Relaxed surfaces of ErGaPt2 (P63/mmc)

Miller indices refer to the conventional cell with roughly a = 4.3 Å, c = 8.7 Å. A slab's termination, or an adsorbate's site, needn't be the most stable one. Unless it was free, the lattice is the bulk crystal's, which may come from another functional.

A (10-13) slab (20 Er, 20 Ga and 40 Pt atoms), relaxed in r2SCAN:
80
Lattice="8.6586 0 0 2.1647 14.3978 0 0 0 26.9825" pbc="T T F"
Ga 8.66 2.879 7.873
Pt 8.661 0.448 8.733
Er 2.147 5.237 8.727
Er 6.513 5.237 8.727
Ga 2.168 8.528 8.707
Ga 6.492 8.526 8.71
Pt 4.331 0.585 8.793
Pt 4.336 9.899 8.799
Pt 8.652 9.901 8.801
Pt 2.139 2.359 9.042
Pt 6.522 2.359 9.041
Pt 4.329 7.09 9
Pt 8.659 7.108 9.021
Er 2.166 11.847 9.039
Er 6.494 11.875 9.05
Ga 4.334 14.218 9.828
Ga 8.658 14.214 9.823
Pt 8.657 11.849 10.871
Pt 4.332 11.85 10.872
Er 8.659 2.243 10.971
Er 4.331 2.277 10.988
Pt 2.165 7.062 10.993
Pt 6.493 7.064 10.992
Ga 4.329 5.634 11.137
Ga 8.658 5.624 11.147
Pt 2.165 4.175 11.336
Pt 6.495 4.176 11.336
Er 4.329 8.96 11.36
Er 8.658 8.958 11.362
Pt 2.165 13.747 11.355
Pt 6.495 13.738 11.363
Ga 2.164 11.384 12.356
Ga 6.496 11.382 12.359
Pt 8.658 4.14 13.308
Pt 4.329 4.159 13.318
Pt 2.166 8.916 13.314
Pt 6.492 8.919 13.313
Er 4.336 13.725 13.267
Er 8.655 13.725 13.269
Ga 2.165 2.682 13.491
Ga 6.494 2.682 13.491
Pt 4.33 1.224 13.675
Pt 8.659 1.204 13.664
Er 2.158 6.036 13.715
Er 6.498 6.036 13.713
Pt 4.328 10.845 13.668
Pt 8.66 10.842 13.669
Ga 4.33 8.377 14.626
Ga 8.657 8.379 14.624
Pt 2.165 1.188 15.646
Pt 6.493 1.187 15.647
Pt 4.329 6.014 15.628
Pt 8.657 6.023 15.619
Er 2.165 10.801 15.623
Er 6.495 10.803 15.62
Ga 2.165 14.127 15.845
Ga 6.494 14.137 15.836
Er 4.329 3.121 16.012
Er 8.657 3.086 15.994
Pt 4.329 12.699 15.99
Pt 8.66 12.697 15.99
Pt 2.162 7.911 16.11
Pt 6.496 7.912 16.112
Ga 2.16 5.543 17.154
Ga 6.495 5.547 17.159
Pt 2.19 3.004 17.94
Pt 6.466 3.004 17.942
Er 4.328 7.914 17.943
Er 8.659 7.886 17.933
Pt 2.165 12.671 17.983
Pt 6.493 12.653 17.961
Pt 8.657 4.778 18.19
Pt 4.327 4.915 18.25
Pt 2.158 9.862 18.184
Pt 6.5 9.86 18.182
Er 2.182 0.126 18.255
Er 6.475 0.126 18.256
Ga 4.326 11.233 18.276
Ga 8.661 11.235 18.273
Ga 4.328 2.484 19.109

A (10-13) slab (10 Er, 10 Ga and 20 Pt atoms), relaxed in r2SCAN with the first 16 atoms held:
40
Lattice="4.3293 0 0 2.1647 14.3978 0 0 0 26.0202" pbc="T T F"
Pt 4.329 11.843 10.943
Er 4.329 2.255 10.956
Pt 2.165 7.065 10.969
Ga 4.329 5.611 11.151
Pt 2.165 4.156 11.333
Er 4.329 8.966 11.346
Pt 2.165 13.776 11.359
Ga 2.165 11.345 12.321
Pt 4.329 4.136 13.309
Pt 2.165 8.914 13.283
Er 4.329 13.724 13.296
Ga 2.165 2.682 13.491
Pt 4.329 1.227 13.673
Er 2.165 6.037 13.686
Pt 4.329 10.847 13.699
Ga 4.329 8.416 14.662
Ga 4.329 2.915 7.821
Er 2.165 5.249 8.694
Ga 2.165 8.544 8.704
Pt 4.329 0.512 8.753
Pt 4.329 9.915 8.792
Pt 2.165 2.362 8.91
Pt 4.33 7.114 9.017
Er 2.165 11.842 9.073
Ga 4.329 14.211 9.823
Pt 2.164 1.195 15.642
Pt 4.33 6.03 15.586
Er 2.165 10.805 15.625
Ga 2.164 14.14 15.84
Pt 4.33 12.706 16.008
Er 4.33 3.118 16.051
Pt 2.165 7.921 16.101
Ga 2.164 5.557 17.138
Pt 2.165 3.049 17.847
Er 4.329 7.873 17.938
Pt 2.165 12.695 17.99
Er 2.164 0.151 18.229
Pt 4.329 4.922 18.231
Pt 2.164 9.871 18.179
Ga 4.329 11.242 18.281

A (10-12) slab (16 Er, 16 Ga and 32 Pt atoms), relaxed in r2SCAN:
64
Lattice="8.6586 0 0 0 11.7051 0 0 0 26.8169" pbc="T T F"
Pt 8.644 1.285 7.874
Pt 6.629 3.231 7.974
Er 8.653 10.238 8.693
Pt 2.159 8.224 8.826
Pt 6.511 8.242 8.822
Er 4.323 10.048 8.773
Ga 0.001 6.86 9.019
Ga 4.355 6.851 8.999
Ga 2.127 1.013 9.079
Ga 6.452 1.101 9.124
Pt 6.511 5.515 9.505
Er 0.079 3.595 9.628
Er 4.348 3.58 9.584
Pt 2.188 5.554 9.591
Pt 4.27 0.816 10.347
Pt 2.15 10.53 10.51
Pt 6.473 10.587 10.48
Pt 8.651 0.817 10.659
Pt 4.36 5.875 11.503
Pt 8.655 5.895 11.526
Er 2.173 7.796 11.531
Er 6.497 7.825 11.514
Ga 2.171 4.488 11.93
Ga 6.51 4.492 11.92
Ga 4.323 10.38 11.996
Ga 8.647 10.35 11.995
Er 2.187 1.174 12.436
Er 6.456 1.176 12.449
Pt 4.345 3.109 12.422
Pt 8.648 3.103 12.463
Pt 4.345 8.154 13.408
Pt 8.652 8.158 13.402
Pt 2.171 10.144 13.415
Pt 6.478 10.148 13.409
Pt 2.175 3.494 14.354
Pt 6.478 3.488 14.395
Er 4.367 5.421 14.367
Er 8.636 5.423 14.381
Ga 6.5 7.922 14.821
Ga 2.177 7.952 14.822
Ga 4.313 2.105 14.897
Ga 8.652 2.109 14.886
Pt 2.168 0.702 15.291
Pt 6.464 0.722 15.314
Er 4.327 10.477 15.303
Er 8.65 10.506 15.286
Pt 2.172 5.78 16.158
Pt 4.35 7.715 16.337
Pt 0.015 7.772 16.307
Pt 6.553 5.781 16.47
Pt 8.635 1.043 17.226
Er 2.086 3.002 17.189
Er 6.475 3.017 17.233
Pt 4.312 1.082 17.312
Ga 4.372 5.496 17.693
Ga 0.037 5.584 17.737
Ga 2.164 11.442 17.798
Ga 6.468 11.452 17.818
Er 6.5 8.254 18.044
Pt 0.006 10.078 17.991
Pt 4.312 10.06 17.995
Er 2.17 8.064 18.124
Pt 4.194 3.366 18.843
Pt 2.18 5.312 18.943

A (0001) slab (4 Er, 4 Ga and 8 Pt atoms), relaxed in r2SCAN with the first 8 atoms held:
16
Lattice="4.3293 0 0 -2.1647 3.7493 0 0 0 31.7742" pbc="T T F"
Pt 2.165 1.25 12.134
Ga 0 0 12.899
Pt 0 2.5 13.665
Er 2.165 1.25 15.146
Pt 0 2.5 16.628
Ga 0 0 17.393
Pt 2.165 1.25 18.159
Er 0 2.5 19.64
Pt 0 2.5 7.881
Ga 0 0 8.242
Pt 2.165 1.25 9.188
Er 0 2.5 10.645
Pt 2.165 1.25 21.128
Ga 0 0 21.862
Pt 0 2.5 22.758
Er 2.165 1.25 23.959

A (10-10) slab (6 Er, 6 Ga and 12 Pt atoms), relaxed in r2SCAN with the first 8 atoms held:
24
Lattice="4.3293 0 0 0 8.9878 0 0 0 25.2781" pbc="T T F"
Ga 2.165 0 11.389
Ga 2.165 4.494 11.389
Er 0 2.247 12.639
Pt 0 5.259 12.639
Pt 0 8.222 12.639
Pt 2.165 0.766 13.889
Pt 2.165 3.728 13.889
Er 2.165 6.741 13.889
Ga 0 4.835 7.784
Ga 0 8.647 7.784
Er 2.165 2.247 8.934
Pt 2.165 5.265 8.901
Pt 2.165 8.217 8.901
Pt 0 0.816 10.116
Pt 0 3.678 10.116
Er 0 6.741 10.232
Ga 0 0.051 15.132
Ga 0 4.443 15.132
Er 2.165 2.247 16.404
Pt 2.165 5.285 16.383
Pt 2.165 8.197 16.383
Er 0 6.741 17.422
Pt 0 0.84 17.489
Pt 0 3.654 17.489

A (10-11) slab (12 Er, 12 Ga and 24 Pt atoms), relaxed in r2SCAN:
48
Lattice="8.6586 0 0 2.1647 9.7385 0 0 0 25.6609" pbc="T T F"
Ga 8.663 4.317 7.908
Er 2.183 1.491 8.216
Er 6.482 1.496 8.21
Pt 2.166 9.441 8.71
Pt 6.498 9.462 8.689
Pt 2.131 4.339 9.182
Pt 6.531 4.357 9.172
Ga 4.328 8.186 9.307
Ga 8.663 8.171 9.295
Pt 8.659 2.37 9.686
Pt 4.335 2.517 9.655
Pt 2.166 7.042 10.183
Pt 6.494 7.07 10.185
Er 4.337 5.272 10.798
Er 8.651 5.255 10.841
Ga 6.483 2.732 11.138
Ga 2.176 2.743 11.151
Er 8.656 0.092 11.435
Er 4.334 0.153 11.39
Pt 4.34 8.026 11.965
Pt 8.648 8.025 11.954
Pt 4.326 2.949 12.581
Pt 8.66 2.936 12.558
Ga 2.166 6.839 12.817
Ga 6.492 6.864 12.844
Pt 2.168 1.015 13.08
Pt 6.492 1.029 13.103
Pt 4.318 5.677 13.695
Pt 8.669 5.678 13.706
Er 6.496 3.872 14.226
Er 2.16 3.812 14.27
Ga 4.318 1.222 14.51
Ga 8.669 1.233 14.523
Er 8.666 8.448 14.82
Er 4.322 8.431 14.863
Pt 2.164 6.633 15.476
Pt 6.493 6.661 15.478
Pt 2.159 1.448 16.006
Pt 6.494 1.595 15.975
Ga 4.331 5.517 16.354
Ga 8.654 5.532 16.366
Pt 2.128 9.346 16.489
Pt 6.527 9.364 16.479
Pt 2.161 4.241 16.972
Pt 6.493 4.262 16.951
Er 4.311 2.474 17.445
Er 8.671 2.469 17.451
Ga 8.654 9.386 17.752

A (10-16) slab (16 Er, 16 Ga and 32 Pt atoms), relaxed in r2SCAN:
64
Lattice="4.3293 0 0 0 24.2248 0 0 0 25.5118" pbc="T T F"
Pt 2.165 1.997 7.847
Ga 0 3.33 7.84
Er 2.165 10.105 7.861
Pt 2.165 17.967 7.906
Ga 2.165 15.486 7.985
Pt 2.165 4.695 8.313
Pt 2.165 12.93 8.282
Er 2.165 20.926 8.311
Er 0 6.454 9.035
Pt 0 14.587 8.99
Ga 0 11.937 9.146
Pt 0 22.581 9.056
Ga 2.165 24.039 9.107
Pt 0 9.328 9.364
Pt 0 1.178 9.477
Er 0 17.446 9.498
Er 2.165 2.938 10.461
Pt 2.165 11.064 10.494
Pt 2.165 19.205 10.496
Ga 2.165 8.492 10.682
Ga 0 20.628 10.711
Pt 2.165 5.868 10.872
Er 2.165 13.963 10.927
Pt 2.165 22.093 10.968
Pt 0 7.591 11.764
Pt 0 15.67 11.795
Er 0 23.77 11.839
Ga 0 4.981 12.028
Ga 2.165 17.111 12.106
Pt 0 2.391 12.271
Er 0 10.459 12.272
Pt 0 18.554 12.295
Pt 2.165 4.131 13.241
Pt 2.165 12.193 13.217
Er 2.165 20.288 13.24
Ga 0 13.636 13.406
Ga 2.165 1.542 13.483
Er 2.165 6.977 13.673
Pt 2.165 15.077 13.717
Pt 2.165 23.156 13.748
Pt 0 8.654 14.544
Pt 0 0.654 14.64
Er 0 16.784 14.585
Ga 2.165 10.12 14.8
Ga 0 22.255 14.83
Pt 0 11.542 15.016
Pt 0 19.683 15.018
Er 0 3.585 15.051
Pt 2.165 5.345 16.035
Er 2.165 13.301 16.013
Pt 2.165 21.419 16.148
Ga 0 6.708 16.405
Ga 2.165 18.81 16.366
Er 2.165 0.068 16.477
Pt 2.165 8.166 16.456
Pt 2.165 16.16 16.522
Pt 0 1.827 17.199
Er 0 9.821 17.2
Pt 0 17.817 17.23
Ga 0 15.261 17.526
Pt 0 12.78 17.606
Ga 2.165 3.192 17.671
Pt 0 4.525 17.664
Er 0 20.643 17.651

A (11-20) slab (10 Er, 10 Ga and 20 Pt atoms), relaxed in r2SCAN:
40
Lattice="7.4986 0 0 0 8.9878 0 0 0 23.9386" pbc="T T F"
Ga 0 0 7.697
Pt 5.042 0.816 7.724
Er 2.554 2.247 7.722
Pt 5.042 3.678 7.724
Ga 0 4.494 7.697
Pt 2.457 5.31 7.724
Er 4.945 6.741 7.722
Pt 2.457 8.172 7.724
Ga 3.749 0 9.777
Pt 1.249 0.801 9.823
Er 6.248 2.247 9.817
Pt 1.249 3.693 9.823
Ga 3.749 4.494 9.777
Pt 6.249 5.295 9.823
Er 1.251 6.741 9.817
Pt 6.249 8.187 9.823
Ga 0 0 11.969
Pt 4.993 0.764 11.969
Er 2.527 2.247 11.969
Pt 4.993 3.73 11.969
Ga 0 4.494 11.969
Pt 2.506 5.258 11.969
Er 4.972 6.741 11.969
Pt 2.506 8.224 11.969
Pt 1.249 0.801 14.116
Er 6.248 2.247 14.122
Pt 1.249 3.693 14.116
Pt 6.249 5.295 14.116
Er 1.251 6.741 14.122
Pt 6.249 8.187 14.116
Ga 3.749 0 14.161
Ga 3.749 4.494 14.161
Ga 0 0 16.241
Pt 5.042 0.816 16.214
Er 2.554 2.247 16.217
Pt 5.042 3.678 16.214
Ga 0 4.494 16.241
Pt 2.457 5.31 16.214
Er 4.945 6.741 16.217
Pt 2.457 8.172 16.214

A (20-23) slab (14 Er, 14 Ga and 28 Pt atoms), relaxed in r2SCAN with the first 17 atoms held:
56
Lattice="4.3293 0 0 2.1647 21.2047 0 0 0 26.6691" pbc="T T F"
Ga 2.165 17.227 11.745
Pt 4.329 1.807 12.416
Er 2.165 8.861 12.408
Pt 4.329 15.915 12.399
Ga 4.329 11.429 12.54
Pt 4.329 6.942 12.681
Er 2.165 13.996 12.672
Pt 4.329 21.051 12.664
Ga 2.165 5.63 13.335
Pt 4.329 4.318 13.988
Pt 2.165 11.415 14.005
Er 4.329 18.469 13.997
Ga 2.165 21.037 14.129
Er 2.165 2.4 14.262
Pt 4.329 9.454 14.253
Pt 2.165 16.55 14.27
Ga 4.329 15.238 14.924
Er 2.165 1.148 7.933
Pt 2.164 15.479 7.966
Pt 2.164 20.537 8.099
Ga 4.33 19.196 8.521
Pt 2.165 17.967 9.217
Pt 2.165 3.791 9.402
Er 4.329 10.695 9.422
Pt 4.33 1.866 9.501
Ga 2.165 13.601 9.484
Er 4.329 15.994 9.523
Pt 2.164 8.871 9.674
Ga 4.329 7.529 10.057
Pt 4.329 13.343 10.738
Pt 2.164 6.299 10.773
Er 2.165 20.477 10.844
Ga 2.165 1.878 11.021
Pt 2.164 11.444 11.036
Er 4.329 4.402 11.07
Pt 4.33 18.542 11.11
Er 4.329 6.864 15.54
Pt 2.165 13.936 15.562
Pt 4.329 21.023 15.643
Ga 2.165 9.433 15.706
Er 4.329 12.014 15.798
Pt 2.164 4.988 15.894
Pt 2.164 19.134 15.939
Ga 4.329 3.746 16.586
Pt 2.165 2.391 16.993
Pt 4.329 9.419 17.191
Er 2.163 16.478 17.151
Ga 4.328 18.857 17.2
Er 4.329 0.569 17.254
Pt 2.163 7.482 17.464
Pt 4.329 14.5 17.45
Ga 2.164 13.276 18.16
Pt 4.329 11.931 18.542
Ga 4.328 7.168 18.597
Pt 4.328 16.983 18.716
Er 2.164 10.122 18.815
